Relaxed crystal structures

BeZnSi2As4 (I-42m), relaxed in r2SCAN:
{"group": "I-42m", "cell": {"a": 5.422, "c": 10.926}, "sites": [["Be", "2a", 0, 0, 0], ["Zn", "2b", 0, 0, 0.5], ["Si", "4d", 0, 0.5, 0.25], ["As", "8i", 0.2364, 0.2364, 0.1206]]}

MgZn2Ge6As8 (P4332), relaxed in r2SCAN:
{"group": "P4_332", "cell": {"a": 11.663}, "sites": [["Mg", "4b", 0.625, 0.625, 0.625], ["Zn", "8c", -0.0073, -0.0073, -0.0073], ["Ge", "24e", 0.1808, 0.4176, 0.9552], ["As", "8c", 0.3903, 0.3903, 0.3903], ["As", "24e", 0.1493, 0.1199, 0.3769]]}

Zn2PbSi6As8 (P4332), relaxed in r2SCAN:
{"group": "P4_332", "cell": {"a": 11.699}, "sites": [["Pb", "4b", 0.625, 0.625, 0.625], ["Zn", "8c", -0.0188, -0.0188, -0.0188], ["Si", "24e", 0.1798, 0.4179, 0.9497], ["As", "8c", 0.3966, 0.3966, 0.3966], ["As", "24e", 0.1435, 0.1401, 0.3815]]}

BeZnSi2As4 (P-42c), relaxed in r2SCAN:
{"group": "P-42c", "cell": {"a": 5.462, "c": 10.806}, "sites": [["Si", "2e", 0, 0, 0], ["Be", "2f", 0.5, 0.5, 0], ["Si", "2d", 0, 0.5, 0.25], ["Zn", "2b", 0.5, 0, 0.25], ["As", "8n", 0.2538, 0.2644, 0.1196]]}

ZnAl2GeAs4 (P-42m), relaxed in r2SCAN:
{"group": "P-42m", "cell": {"a": 5.676, "c": 5.64}, "sites": [["Ge", "1a", 0, 0, 0], ["Zn", "1d", 0.5, 0.5, 0], ["Al", "2f", 0.5, 0, 0.5], ["As", "4n", 0.2525, 0.2525, 0.2487]]}

BeZnSi2As4 (P2221), relaxed in r2SCAN:
{"group": "P222_1", "cell": {"a": 5.475, "b": 10.809, "c": 5.466}, "sites": [["Be", "2c", 0, 0.1205, 0.25], ["Zn", "2d", 0.5, 0.3705, 0.25], ["Si", "2c", 0, 0.6286, 0.25], ["Si", "2d", 0.5, 0.8784, 0.25], ["As", "2a", 0.2401, 0, 0], ["As", "2b", 0.2423, 0.5, 0], ["As", "4e", 0.76, 0.2412, 0.0017]]}

BeZnSi2As4 (Pc), relaxed in r2SCAN:
{"group": "Pn", "cell": {"a": 7.699, "b": 6.62, "c": 6.334, "beta": 89.99}, "sites": [["Be", "2a", 0.625, 0.8378, 0], ["Zn", "2a", 0.8764, 0.3378, 0.0017], ["Si", "2a", 0.1274, 0.8332, -0.0003], ["Si", "2a", 0.3754, 0.3248, -0.0008], ["As", "2a", 0.6298, 0.8371, 0.3591], ["As", "2a", 0.8839, 0.3345, 0.3871], ["As", "2a", 0.1224, 0.8443, 0.375], ["As", "2a", 0.3682, 0.3147, 0.3741]]}
